Relaxed structures from a DFT study of interstitial O near the interface of amorphous Al2O3 on amorphous InGaZnO4

They can include metastable forms and reference structures, such as a clean host or a free molecule. Learned potentials proposed many of the starting structures, and made any amorphous part.

A periodic cell (Al52Ga20In20O159Zn20, charge +1, net moment 1 μB), relaxed in r2SCAN:
271
Lattice="11 0 0 0 11 0 0 0 25.6374" pbc="T T T"
O 7.582 9.483 0.223
Ga 8.305 3.755 0.316
O 0.285 9.919 0.252
In 2.584 3.948 0.494
Zn 6.973 0.257 0.699
Zn 3.571 0.529 0.687
O 5.712 7.187 0.661
Ga 5.702 5.301 1.074
O 8.977 5.329 1.101
In 3.587 7.512 1.085
O 1.399 7.72 1.148
In 9.415 9.089 1.05
O 5.866 3.235 1.173
In 10.954 6.149 1.177
O 3.848 5.382 1.328
O 3.104 2.198 1.642
O 9.09 2.662 1.611
Zn 10.991 2.899 1.641
O 3.336 9.818 1.62
O 0.421 0.977 1.749
Zn 1.46 9.639 1.854
O 0.931 4.476 2.179
O 5.814 0.282 2.358
O 8.771 10.621 2.44
O 9.617 7.553 2.545
Ga 5.769 2.118 2.56
O 6.395 5.564 2.869
Zn 8.442 5.817 2.949
Ga 10.346 0.318 3.066
O 4.294 7.701 3.097
Ga 2.832 2.024 3.432
Zn 8.822 2.895 3.499
O 0.363 9.734 3.493
In 4.255 9.883 3.511
O 1.006 6.72 3.711
O 7.133 2.101 3.814
O 4.58 2.7 3.879
Zn 4.966 4.708 3.956
Ga 1.314 4.879 3.967
Ga 10.696 7.991 3.989
In 7.356 10.92 4.109
O 2.9 0.378 4.205
Zn 2.836 7.125 4.229
O 1.62 3.011 4.348
O 9.337 4.555 4.268
In 6.029 7.326 4.292
O 10.075 1.472 4.473
O 6.004 9.393 4.49
O 3.183 5.203 4.553
O 7.922 6.912 5.014
Zn 1.562 10.193 5.017
O 2.91 8.827 5.112
Ga 5.728 2.433 5.468
O 6.158 4.247 5.522
O 8.737 10.042 5.46
Zn 0.085 2.953 5.614
O 10.643 8.133 5.799
O 6.616 0.915 5.934
O 0.819 4.897 5.892
In 8.245 5.002 5.963
O 5.065 6.822 6.13
In 2.769 4.035 6.343
In 9.728 0.54 6.448
O 4.142 2.325 6.544
In 8.643 8.24 6.605
Zn 0.254 6.512 6.737
O 0.775 10.742 6.708
In 3.829 8.254 6.901
Zn 2.73 0.93 6.979
O 9.704 2.618 7.013
O 1.472 2.494 7.109
O 4.141 10.386 7.221
Zn 5.611 5.368 7.366
O 9.371 6.304 7.403
O 1.716 7.655 7.606
In 6.325 10.826 7.634
O 7.401 4.426 7.799
O 7.022 8.838 7.828
Ga 0.76 9.259 7.835
O 3.954 4.494 8.001
O 8.409 0.411 8.128
In 8.069 2.549 8.485
Ga 4.37 2.707 8.498
O 6.045 1.869 8.605
O 10.073 9.04 8.61
In 0.228 3.027 8.718
O 3.27 1.174 9.037
Zn 8.504 5.505 9.037
O 4.151 8.329 9.009
Ga 3.799 10.237 9.084
O 5.884 6.081 9.271
O 1.907 9.779 9.276
O 10.878 1.174 9.638
O 9.442 3.804 9.614
Zn 2.237 7.61 9.581
In 6.253 8.108 9.624
O 5.559 10.403 9.842
O 1.666 3.862 9.946
In 9.32 10.893 9.96
Zn 1.597 0.525 10.066
Ga 9.938 7.883 10.116
O 8.268 7.05 10.243
O 0.452 6.915 10.34
O 4.533 3.38 10.357
Ga 4.692 5.253 10.387
Zn 6.072 1.381 10.51
O 8.036 1.496 10.577
O 3.192 6.394 10.756
Ga 2.855 2.982 11.131
O 9.732 9.349 11.287
In 1.129 5.297 11.514
In 9.299 2.784 11.623
O 2.229 1.347 11.668
O 3.208 9.225 11.784
Zn 4.805 10.311 11.877
O 5.425 5.934 12.042
Zn 7.507 6.248 12.036
Ga 4.194 7.51 11.962
O 5.8 8.574 12
O 5.248 1.104 12.196
O 0.016 3.625 12.254
O 8.249 4.502 12.359
O 2.753 4.221 12.45
O 10.171 1.046 12.761
Ga 0.991 1.267 13.023
Ga 9.759 8.917 13.088
O 8.214 7.793 13.2
Ga 2.207 9.118 13.335
O 0.517 8.244 13.408
Zn 3.844 5.285 13.488
O 3.302 7.236 13.543
O 6.162 3.552 13.576
O 0.633 5.598 13.617
Ga 6.209 1.369 13.686
O 7.905 2.081 13.826
Ga 6.636 8.585 13.764
O 1.516 10.754 13.936
Al 0.161 3.969 14.04
Al 7.984 3.981 14.016
O 6.438 10.391 14.188
O 1.075 2.497 14.347
O 5.256 4.159 14.328
O 9.502 9.907 14.585
Al 0.613 6.955 14.654
In 9.463 1.012 14.84
O 9.556 3.762 14.836
O 7.485 5.458 14.982
O 3.091 9.213 15.059
O 5.739 7.636 15.179
O 5.462 1.466 15.427
Al 3.621 7.534 15.405
O 4.071 5.768 15.52
O 10.157 7.216 15.581
Al 5.823 5.595 15.746
Al 1.964 10.438 15.68
O 1.927 6.796 15.771
O 3.087 3.43 15.899
Al 6.305 10.955 15.89
Al 8.587 6.474 16.047
Al 1.457 2.524 16.11
O 0.698 4.268 16.108
Al 9.812 8.96 16.066
Al 2.433 5.073 16.18
O 7.982 0.262 16.337
O 2.298 1.002 16.322
O 8.165 8.245 16.35
Al 4.613 2.737 16.416
O 0.459 9.668 16.381
O 10.604 1.87 16.497
Al 9.889 3.583 16.683
O 5.78 4.056 16.779
O 5.521 9.724 16.819
Al 6.489 8.176 16.916
O 8.136 2.801 17.237
O 8.96 5.134 17.173
O 6.695 6.353 17.289
O 3.951 7.684 17.331
Al 7.32 4.307 17.605
O 2.73 10.149 17.68
Al 7.978 1.174 17.845
O 4.324 1.904 17.932
O 2.523 5.231 17.932
Al 4.195 9.316 17.9
O 1.576 2.586 18.098
Al 0.978 9.587 18.097
Al 2.658 1.05 18.169
Al 2.739 6.894 18.395
O 10.353 3.519 18.52
O 6.516 0.523 18.622
O 1.378 7.962 18.599
O 10.192 9.104 18.581
Al 10.933 1.801 18.692
Al 1.169 4.309 18.7
O 6.724 8.459 18.703
O 9.371 0.851 18.847
O 0.902 0.209 18.854
O 0.129 5.755 18.92
Al 7.213 6.761 19.137
Al 9.473 5.05 19.231
O 7.487 4.74 19.316
O 8.948 6.834 19.33
Al 10.698 7.444 19.302
Al 5.147 1.5 19.479
O 4.566 9.343 19.662
Al 9.505 10.306 19.69
Al 6.403 9.938 19.798
O 3.37 0.875 19.902
O 3.471 6.752 19.994
O 5.958 6.371 20.34
O 1.889 4.252 20.392
O 0.482 1.92 20.48
O 6.018 2.794 20.456
O 8.01 10.149 20.514
Al 0.996 0.201 20.75
Al 6.169 4.614 20.791
Al 4.868 7.752 20.774
O 5.608 0.342 20.876
O 2.082 9.761 20.873
O 9.783 4.709 20.959
O 0.114 7.48 21.03
Al 3.777 10.463 20.977
Al 2.968 5.479 21.1
O 10.464 10.375 21.117
Al 1.319 3.001 21.519
O 6.229 8.759 21.469
O 4.399 4.565 21.646
Al 6.622 1.651 21.829
Al 0.073 5.784 21.835
Al 1.676 8.178 21.796
O 3.636 8.267 22.028
O 1.843 6.293 22.19
Al 7.611 9.607 22.151
O 8.285 2.339 22.262
O 7.202 4.854 22.303
Al 8.886 4.194 22.405
O 2.714 2.457 22.526
O 1.021 0.474 22.564
O 0.451 3.986 22.661
O 3.896 10.944 22.775
Al 4.167 3.366 22.929
Al 10.625 10.245 22.902
O 7.007 0.097 23.017
O 9.078 9.079 23.012
O 5.631 2.391 23.135
O 9.797 5.935 23.111
Al 2.494 0.855 23.331
O 0.783 8.863 23.297
O 5.039 6.443 23.597
Al 6.593 5.761 23.709
Al 4.159 7.914 23.652
Al 9.292 7.461 23.777
Al 5.374 10.833 23.763
Al 8.722 1.724 23.885
O 10.015 0.536 24.209
O 9.326 3.542 24.221
O 7.591 7.166 24.201
O 5.374 9.126 24.264
Al 0.108 3.95 24.352
O 4.082 3.482 24.695
O 2.844 8.051 24.785
O 2.166 0.531 24.988
Al 5.732 2.646 25.027
Al 1.058 8.396 25.029
O 6.708 4.611 25.096
O 5.217 0.814 25.248
O 7.517 1.953 25.191
O 1.008 5.165 25.227
O 10.279 7.665 25.244
Al 6.571 8.222 25.209
O 0.608 2.587 25.355
Al 0.46 0.752 25.514

A periodic cell (Al52Ga20In20O159Zn20, charge +2), relaxed in r2SCAN:
271
Lattice="11 0 0 0 11 0 0 0 25.6374" pbc="T T T"
O 7.581 9.481 0.23
O 0.286 9.914 0.244
Ga 8.296 3.753 0.298
In 2.585 3.951 0.505
Zn 6.945 0.246 0.693
Zn 3.559 0.538 0.688
O 5.713 7.183 0.674
Ga 5.697 5.296 1.093
O 8.976 5.317 1.11
In 3.583 7.511 1.091
O 1.397 7.72 1.148
In 9.418 9.091 1.06
O 5.858 3.229 1.182
In 10.962 6.144 1.186
O 3.845 5.384 1.339
O 9.102 2.708 1.624
Zn 0.015 2.887 1.648
O 3.353 9.808 1.605
O 0.407 0.966 1.745
O 3.092 2.2 1.652
Zn 1.474 9.643 1.848
O 0.936 4.473 2.196
O 5.832 0.29 2.368
O 9.642 7.541 2.545
O 8.794 10.615 2.461
Ga 5.8 2.124 2.584
O 6.396 5.548 2.888
Zn 8.447 5.819 2.967
Ga 10.372 0.298 3.095
O 4.301 7.691 3.107
Ga 2.847 2.023 3.447
Zn 8.857 2.873 3.526
O 0.401 9.726 3.504
In 4.28 9.877 3.497
O 1.044 6.712 3.727
O 7.158 2.104 3.842
O 4.597 2.693 3.904
Zn 4.976 4.7 3.982
Ga 1.339 4.87 3.989
Ga 10.729 7.983 3.985
In 7.373 10.916 4.129
O 2.92 0.362 4.175
O 9.356 4.553 4.26
Zn 2.862 7.124 4.271
In 6.034 7.318 4.312
O 1.638 3.006 4.373
O 10.107 1.472 4.49
O 6.026 9.381 4.481
O 3.204 5.196 4.596
O 7.932 6.889 5.016
Zn 1.606 10.195 5.035
O 2.956 8.833 5.136
Ga 5.713 2.416 5.506
O 8.767 10.057 5.471
O 6.16 4.236 5.567
Zn 0.131 2.941 5.662
O 10.652 8.124 5.79
O 6.576 0.883 5.944
O 0.846 4.898 5.919
In 8.297 4.988 5.971
O 5.071 6.817 6.16
In 2.791 4.053 6.408
In 9.759 0.546 6.476
O 4.141 2.334 6.607
In 8.661 8.24 6.596
Zn 0.286 6.528 6.741
O 0.822 10.754 6.728
In 3.865 8.284 6.94
O 9.712 2.638 7.027
Zn 2.73 0.917 7.101
O 1.497 2.516 7.18
O 4.134 10.383 7.335
Zn 5.66 5.368 7.37
O 9.403 6.29 7.401
O 1.737 7.678 7.61
In 6.335 10.802 7.661
O 7.422 4.431 7.805
O 7.026 8.798 7.8
Ga 0.796 9.287 7.872
O 8.419 0.411 8.128
O 4.006 4.506 8.076
In 8.069 2.537 8.518
Ga 4.402 2.678 8.556
O 10.093 9.049 8.597
O 6.066 1.849 8.659
In 0.218 3.04 8.771
Zn 8.552 5.494 9.032
O 3.304 1.149 9.126
O 4.169 8.301 9.058
Ga 3.854 10.204 9.247
O 5.905 6.084 9.285
O 1.925 9.749 9.35
O 10.926 1.127 9.56
Zn 2.233 7.624 9.577
In 6.288 8.131 9.648
O 9.42 3.791 9.653
O 5.684 10.348 9.831
O 1.637 3.915 9.995
In 9.343 10.908 9.962
Zn 1.616 0.502 10.12
Ga 9.954 7.901 10.1
O 8.292 7.052 10.205
Ga 4.615 5.24 10.271
O 0.464 6.938 10.348
O 4.511 3.374 10.383
Zn 6.108 1.232 10.555
O 8.062 1.486 10.586
O 3.164 6.4 10.744
Ga 2.832 3.002 11.13
O 9.7 9.351 11.275
In 1.18 5.373 11.575
O 2.184 1.403 11.693
In 9.214 2.799 11.717
O 3.438 9.347 11.799
Zn 7.511 6.267 11.93
O 5.355 5.808 12.015
Ga 4.208 7.442 11.987
O 5.919 8.345 11.973
O 5.306 1.13 12.267
O 10.91 3.772 12.283
O 8.171 4.547 12.363
Zn 5.091 10.239 12.379
O 2.813 4.264 12.463
O 10.192 1.07 12.746
Ga 1.001 1.281 13.074
Ga 9.799 8.908 13.064
O 8.342 7.669 13.211
O 0.572 8.312 13.342
Ga 2.332 9.16 13.299
Zn 4.37 4.695 13.436
O 3.232 7.377 13.509
Ga 6.072 1.937 13.681
O 7.919 2.188 13.741
O 0.711 5.637 13.671
Ga 6.735 8.341 13.79
O 5.998 3.77 13.863
O 1.567 10.768 13.93
Al 7.81 4.087 14.037
Al 0.074 4.061 14.078
O 6.377 10.109 14.06
O 1.022 2.584 14.335
Al 0.682 7.065 14.602
O 9.492 9.895 14.555
In 9.369 1.001 14.754
O 3.775 3.072 14.802
O 9.455 3.941 14.854
O 7.427 5.588 15.02
O 3.18 9.276 15.085
O 5.709 7.57 15.227
O 4.069 5.68 15.329
Al 3.668 7.54 15.31
O 5.602 1.365 15.41
O 10.228 7.261 15.561
Al 1.997 10.448 15.673
Al 6.359 10.815 15.681
Al 5.786 5.708 15.836
O 1.962 6.9 15.766
O 3.009 3.451 15.972
Al 8.686 6.467 15.962
Al 1.252 2.492 16.116
O 0.667 4.304 16.108
Al 2.354 5.188 16.086
Al 9.816 8.988 16.061
O 7.987 0.213 16.275
O 2.232 1.05 16.291
Al 4.754 2.657 16.334
O 8.175 8.195 16.329
O 10.491 1.91 16.407
O 0.468 9.696 16.358
Al 9.763 3.598 16.675
O 5.761 4.084 16.708
O 5.584 9.715 16.798
Al 6.52 8.167 16.969
O 8.063 2.825 17.227
O 8.913 5.18 17.191
O 3.971 7.682 17.292
O 6.587 6.355 17.406
Al 7.263 4.361 17.614
O 2.738 10.187 17.645
Al 7.943 1.16 17.777
O 2.504 5.252 17.847
Al 4.208 9.335 17.831
O 4.326 1.919 17.866
Al 2.651 1.082 18.127
O 1.522 2.602 18.058
Al 0.979 9.61 18.072
Al 2.745 6.915 18.347
O 10.307 3.526 18.5
O 10.177 9.113 18.544
O 6.516 0.541 18.626
Al 1.151 4.333 18.642
O 1.376 7.98 18.575
Al 10.896 1.821 18.743
O 6.773 8.488 18.732
O 0.89 0.228 18.843
O 9.349 0.852 18.796
O 0.109 5.767 18.897
Al 9.446 5.056 19.238
Al 7.206 6.778 19.179
O 7.476 4.75 19.336
Al 10.691 7.462 19.272
Al 5.146 1.526 19.439
O 8.948 6.844 19.373
O 4.562 9.363 19.618
Al 9.485 10.315 19.665
Al 6.399 9.971 19.788
O 3.364 0.921 19.854
O 3.469 6.753 19.948
O 1.882 4.258 20.339
O 5.993 2.813 20.444
O 5.95 6.392 20.377
O 0.465 1.927 20.49
O 8.002 10.19 20.521
Al 0.993 0.198 20.74
Al 6.151 4.626 20.803
Al 4.851 7.779 20.751
O 5.58 0.366 20.859
O 2.107 9.78 20.858
Al 3.792 10.519 20.933
O 9.783 4.7 20.958
O 0.132 7.481 21.004
Al 2.964 5.485 21.056
O 10.468 10.353 21.085
Al 1.326 3.022 21.5
O 6.202 8.797 21.459
O 4.378 4.577 21.644
Al 6.599 1.665 21.818
Al 0.059 5.775 21.84
Al 1.697 8.201 21.791
O 3.622 8.225 22.025
O 1.826 6.296 22.144
Al 7.595 9.622 22.146
O 8.269 2.341 22.252
O 7.19 4.856 22.31
Al 8.864 4.186 22.4
O 2.708 2.454 22.506
O 1.011 0.465 22.55
O 0.473 4.007 22.655
O 3.889 10.943 22.755
Al 4.152 3.376 22.931
Al 10.613 10.241 22.885
O 6.99 0.11 23.012
O 9.067 9.08 22.996
O 5.622 2.409 23.132
O 9.785 5.951 23.095
Al 2.485 0.851 23.318
O 0.775 8.856 23.282
O 5.027 6.426 23.63
Al 6.588 5.76 23.722
Al 4.155 7.902 23.654
Al 9.28 7.469 23.78
Al 5.359 10.826 23.756
Al 8.706 1.714 23.872
O 10.004 0.529 24.192
O 9.324 3.544 24.202
O 7.584 7.167 24.207
Al 0.11 3.94 24.346
O 5.367 9.12 24.262
O 4.068 3.478 24.698
O 2.833 8.041 24.779
O 2.161 0.533 24.978
Al 5.72 2.645 25.03
Al 1.052 8.393 25.025
O 6.705 4.608 25.107
O 5.21 0.812 25.242
O 7.519 1.959 25.195
O 1.002 5.155 25.232
O 10.273 7.663 25.244
Al 6.565 8.222 25.219
O 0.592 2.576 25.351
Al 0.452 0.744 25.507

A periodic cell (Al52Ga20In20O159Zn20, charge +2), relaxed in r2SCAN:
271
Lattice="11 0 0 0 11 0 0 0 25.6374" pbc="T T T"
O 7.575 9.509 0.246
Ga 8.282 3.758 0.342
O 0.272 9.94 0.258
In 2.569 3.967 0.53
Zn 6.922 0.277 0.673
Zn 3.545 0.558 0.685
O 5.698 7.206 0.673
Ga 5.692 5.322 1.106
O 8.975 5.33 1.107
In 3.571 7.529 1.094
O 1.387 7.738 1.145
In 9.409 9.107 1.094
O 5.864 3.239 1.199
In 10.951 6.156 1.179
O 3.838 5.402 1.351
O 9.059 2.659 1.638
O 3.357 9.825 1.597
O 3.092 2.214 1.656
Zn 10.964 2.902 1.663
O 0.409 0.983 1.776
Zn 1.478 9.665 1.846
O 0.928 4.471 2.201
O 5.841 0.3 2.357
O 8.826 10.584 2.549
Ga 5.819 2.123 2.598
O 9.663 7.538 2.557
O 6.403 5.566 2.895
Zn 8.46 5.807 2.965
Ga 10.399 0.31 3.148
O 4.317 7.716 3.107
Ga 2.864 2.022 3.449
Zn 8.863 2.853 3.546
O 0.435 9.728 3.516
In 4.321 9.894 3.478
O 1.09 6.712 3.729
O 7.155 2.091 3.885
O 4.611 2.692 3.916
Zn 4.999 4.7 3.991
Ga 1.356 4.867 3.985
Ga 10.772 7.978 3.978
O 2.957 0.363 4.178
In 7.427 10.928 4.205
O 9.347 4.542 4.275
Zn 2.902 7.134 4.301
In 6.052 7.34 4.315
O 1.665 3 4.395
O 6.059 9.405 4.486
O 10.112 1.456 4.561
O 3.221 5.193 4.602
O 7.94 6.909 5.042
Zn 1.648 10.185 5.025
O 3.006 8.84 5.174
Ga 5.735 2.408 5.518
O 6.154 4.232 5.588
O 8.787 10.09 5.6
Zn 0.119 2.92 5.66
O 10.698 8.121 5.781
O 0.847 4.87 5.91
O 6.614 0.899 6.017
In 8.274 4.997 5.969
O 5.067 6.809 6.144
In 2.804 4.034 6.378
O 4.138 2.324 6.614
In 8.705 8.24 6.633
In 9.816 0.507 6.66
Zn 0.297 6.505 6.713
O 0.905 10.739 6.743
In 3.908 8.274 6.976
Zn 2.743 0.879 7.114
O 9.75 2.603 7.096
O 1.536 2.53 7.22
Zn 5.654 5.347 7.345
O 9.422 6.267 7.385
O 4.162 10.363 7.422
O 1.791 7.608 7.604
In 6.37 10.805 7.73
O 7.457 4.397 7.823
O 7.005 8.79 7.805
Ga 0.831 9.215 7.818
O 3.971 4.484 8.145
O 8.429 0.39 8.319
O 10.11 8.944 8.444
In 8.076 2.538 8.528
Ga 4.364 2.653 8.554
O 6.034 1.868 8.654
In 0.267 3.02 8.783
Zn 8.586 5.482 9.003
O 4.166 8.239 9.139
O 3.296 1.153 9.19
O 5.878 6.07 9.224
O 1.915 9.683 9.342
Ga 3.844 10.139 9.315
O 10.942 1.054 9.383
Zn 2.205 7.539 9.58
In 6.305 8.087 9.631
O 9.545 3.846 9.705
O 5.653 10.359 9.93
Ga 9.907 7.909 9.972
Zn 1.591 0.454 10.053
Ga 4.544 5.232 10.134
O 1.704 3.821 10.171
O 8.267 7.027 10.177
In 9.348 0.114 10.283
O 0.375 6.866 10.256
Zn 6.027 1.328 10.538
O 4.497 3.372 10.468
O 7.947 1.704 10.602
O 3.061 6.255 10.821
Ga 2.904 2.834 11.219
O 9.675 9.289 11.204
In 0.933 5.286 11.47
O 2.136 1.283 11.708
In 9.187 2.922 11.711
O 3.417 9.33 11.73
O 5.396 5.864 11.898
Zn 7.508 6.28 11.907
Ga 4.2 7.455 11.895
O 5.912 8.383 11.973
Zn 5.125 10.253 12.211
O 10.04 0.856 12.282
O 5.251 1.169 12.264
O 0.066 3.47 12.35
O 8.268 4.632 12.476
Ga 0.767 1.131 12.898
O 3.092 3.737 13.037
Ga 9.793 8.869 12.993
O 8.322 7.689 13.204
Ga 2.321 9.137 13.239
O 0.565 8.253 13.278
Zn 4.646 4.934 13.394
O 0.511 5.563 13.506
O 3.283 7.374 13.458
Ga 6.096 1.951 13.637
O 7.97 2.199 13.74
Ga 6.719 8.394 13.76
O 1.491 10.716 13.85
O 6.019 3.747 14.005
O 6.391 10.171 14.031
O 3.092 2.712 14.128
Al 0.025 3.931 14.104
Al 7.817 4.114 14.1
O 0.252 2.054 14.421
Al 0.664 6.965 14.491
O 9.52 9.897 14.495
In 9.351 0.97 14.739
O 9.438 3.962 15.012
O 3.134 9.273 15.037
O 7.433 5.627 15.051
O 5.751 7.632 15.237
O 3.474 3.381 15.33
O 4.161 5.723 15.275
Al 3.652 7.555 15.271
O 5.514 1.397 15.353
O 10.254 7.218 15.518
O 1.031 4.081 15.65
O 1.975 6.761 15.603
Al 1.962 10.462 15.605
Al 6.297 10.847 15.651
Al 2.515 5.072 15.917
Al 5.828 5.803 15.877
Al 8.712 6.459 15.988
Al 9.86 8.955 15.982
Al 1 2.337 16.12
O 2.199 1.098 16.195
O 7.92 0.277 16.252
Al 4.853 2.695 16.345
O 0.447 9.728 16.338
O 8.239 8.204 16.352
O 10.334 1.902 16.678
Al 9.484 3.507 16.819
O 5.706 4.182 16.772
O 5.56 9.732 16.782
Al 6.576 8.235 16.979
O 8.837 5.178 17.246
O 3.903 7.686 17.227
O 7.872 2.837 17.346
O 6.581 6.42 17.448
O 2.724 10.242 17.579
Al 7.164 4.445 17.731
O 2.499 5.179 17.701
Al 7.873 1.132 17.817
O 4.277 2.012 17.837
Al 4.165 9.332 17.802
O 1.469 2.633 17.982
Al 2.616 1.12 18.088
Al 0.964 9.635 18.061
Al 2.707 6.861 18.275
O 10.253 3.566 18.518
O 1.381 7.985 18.488
O 6.424 0.54 18.612
O 10.204 9.14 18.584
Al 10.818 1.826 18.71
Al 1.166 4.334 18.651
O 6.79 8.55 18.737
O 0.873 0.269 18.799
O 9.27 0.847 18.844
O 0.13 5.783 18.833
Al 7.214 6.85 19.234
Al 9.455 5.11 19.261
Al 10.719 7.483 19.27
Al 5.098 1.567 19.441
O 7.459 4.817 19.416
O 8.961 6.884 19.364
O 4.519 9.369 19.589
Al 9.446 10.304 19.695
O 3.34 0.947 19.804
Al 6.348 9.998 19.812
O 3.429 6.731 19.888
O 1.889 4.26 20.321
O 0.447 1.962 20.446
O 5.971 2.846 20.431
O 5.919 6.441 20.384
O 7.957 10.215 20.538
Al 0.956 0.231 20.725
Al 4.796 7.801 20.731
Al 6.124 4.669 20.841
O 2.072 9.81 20.828
O 5.528 0.401 20.853
Al 3.752 10.55 20.917
O 9.794 4.748 20.966
O 0.139 7.504 20.987
Al 2.941 5.509 21.064
O 10.437 10.396 21.096
O 6.149 8.835 21.441
Al 1.297 3.036 21.496
O 4.362 4.606 21.645
Al 6.578 1.696 21.826
Al 1.662 8.216 21.789
Al 0.059 5.827 21.859
O 3.582 8.233 22.005
O 1.823 6.299 22.169
Al 7.551 9.642 22.161
O 8.252 2.376 22.254
O 7.182 4.897 22.326
Al 8.865 4.236 22.413
O 0.99 0.514 22.529
O 2.694 2.484 22.496
O 0.449 4.015 22.659
O 3.85 10.959 22.742
Al 4.128 3.414 22.944
Al 10.591 10.279 22.892
O 6.94 0.134 22.997
O 9.035 9.109 22.997
O 5.602 2.453 23.128
O 9.772 5.988 23.103
Al 2.459 0.883 23.316
O 0.756 8.895 23.281
O 5.009 6.445 23.616
Al 4.132 7.915 23.643
Al 6.569 5.786 23.746
Al 5.32 10.846 23.75
Al 9.26 7.502 23.793
Al 8.709 1.767 23.879
O 9.992 0.561 24.193
O 9.312 3.574 24.211
O 7.564 7.199 24.215
O 5.353 9.138 24.249
Al 0.1 3.953 24.357
O 4.047 3.5 24.709
O 2.818 8.071 24.773
O 2.139 0.557 24.974
Al 5.708 2.677 25.035
Al 1.036 8.422 25.028
O 6.685 4.627 25.121
O 5.184 0.839 25.227
O 7.498 1.979 25.182
O 0.997 5.169 25.234
O 10.259 7.696 25.249
Al 6.549 8.256 25.23
O 0.568 2.594 25.372
Al 0.437 0.766 25.532
